Relaxed structures: In0.75Al0.125Ga0.125As/In0.25Al0.75As0.75Sb0.25 on In0.625Al0.375As(001)

Each layer is strained to the substrate's lattice, and an alloy is one quasirandom cell.

Bulk In0.25Al0.75As0.75Sb0.25, strained in its (001) plane (12 Al, 12 As, 4 In and 4 Sb atoms), relaxed in r2SCAN+rVV10:
32
Lattice="8.3835 0 0 0 8.3835 0 0 0 11.6845" pbc="T T T"
Al 4.287 0.033 0.656
Al 8.282 0.038 0.7
Al 4.215 4.165 0.747
Al 8.359 4.169 0.781
Sb 2.131 0.009 2.145
As 6.243 0.012 2.143
As 2.115 4.183 2.116
As 6.267 4.179 2.126
Al 6.185 2.123 3.494
Al 6.189 6.256 3.501
Al 2.205 2.21 3.592
Al 2.2 6.173 3.603
Sb 8.356 2.046 4.976
As 4.228 2.229 4.986
As 4.229 6.146 5.026
Sb 8.352 6.33 5.034
In 4.265 0.018 6.433
Al 4.22 4.156 6.549
Al 8.262 0.029 6.623
In 8.381 4.155 6.727
Sb 2.041 0.084 8.085
As 6.318 0.104 8.095
As 2.244 4.089 8.09
As 6.153 4.091 8.083
Al 6.268 2.124 9.547
In 6.273 6.269 9.534
Al 2.123 2.189 9.649
In 2.116 6.198 9.646
As 4.23 2.121 10.987
As 8.352 2.146 10.978
As 8.347 6.259 11.147
As 4.234 6.269 11.153

A superlattice of the two layers (23 Al, 41 As, 4 Ga, 21 In and 7 Sb atoms), relaxed in r2SCAN:
96
Lattice="8.3835 0 0 0 8.3835 0 0 0 35.618" pbc="T T T"
Ga 4.239 4.221 0.633
Al 4.211 8.36 0.613
In 8.338 4.223 0.815
In 8.374 8.358 0.771
As 2.241 0.007 2.104
As 2.236 4.189 2.103
As 6.143 4.289 2.229
As 6.15 8.283 2.176
In 2.163 2.099 3.697
In 6.23 2.083 3.673
In 2.147 6.288 3.665
Ga 6.217 6.298 3.669
As 8.278 6.29 5.072
As 8.371 2.094 5.196
As 4.284 6.294 5.182
As 4.213 2.093 5.312
In 8.336 4.231 6.741
In 8.336 8.345 6.745
In 4.231 4.235 6.792
In 4.227 8.343 6.799
As 2.091 4.202 8.284
As 2.089 8.375 8.286
As 6.285 4.296 8.409
As 6.284 8.28 8.412
In 2.142 2.096 9.861
In 6.255 2.098 9.863
In 2.134 6.29 9.856
Al 6.256 6.287 9.866
As 8.287 6.294 11.234
As -0.001 2.092 11.356
As 4.289 6.295 11.408
As 4.211 2.093 11.527
Ga 4.219 4.23 12.846
In 8.36 4.235 12.832
Al 4.225 8.348 12.857
In 8.342 8.342 12.853
As 2.189 8.362 14.246
As 2.187 4.215 14.255
As 6.199 4.289 14.329
As 6.185 8.285 14.372
In 2.12 2.09 15.806
In 6.259 2.119 15.811
In 2.113 6.295 15.847
Ga 6.248 6.262 15.814
As 4.297 6.266 17.321
As 8.261 6.277 17.294
As 4.197 2.115 17.411
As 8.371 2.103 17.382
Al 4.302 8.36 18.636
Al 4.204 4.213 18.72
Al 8.358 4.211 18.718
Al 8.255 8.361 18.687
As 2.103 4.226 20.086
As 6.269 4.201 20.09
Sb 2.128 8.341 20.109
As 6.235 8.368 20.147
Al 6.185 2.129 21.46
Al 2.202 2.203 21.524
Al 6.188 6.246 21.513
Al 2.196 6.171 21.622
Sb 8.363 2.045 22.941
As 4.217 2.23 22.952
As 4.228 6.141 23.037
Sb 8.348 6.327 23.047
In 4.26 0.026 24.433
Al 4.217 4.144 24.549
Al 8.261 0.04 24.615
In 0 4.14 24.722
Sb 2.032 0.088 26.093
As 6.323 0.107 26.097
As 2.242 4.086 26.098
As 6.157 4.085 26.086
Al 6.275 2.124 27.557
In 6.282 6.267 27.55
Al 2.119 2.191 27.664
In 2.112 6.197 27.663
As 4.234 2.119 28.984
As 8.352 2.153 29.009
As 8.349 6.25 29.192
As 4.236 6.271 29.168
Al 4.285 0.044 30.354
Al 8.286 0.045 30.417
Al 4.226 4.154 30.438
Al 8.357 4.159 30.536
As 6.236 0.029 31.844
As 2.161 4.158 31.838
Sb 2.141 0.035 31.862
As 6.232 4.167 31.876
Al 6.153 6.288 33.207
Al 6.151 2.099 33.26
Al 2.253 6.176 33.279
Al 2.253 2.209 33.369
Sb 8.377 6.267 34.61
Sb 8.357 2.12 34.684
As 4.221 6.279 34.786
As 4.242 2.111 34.854
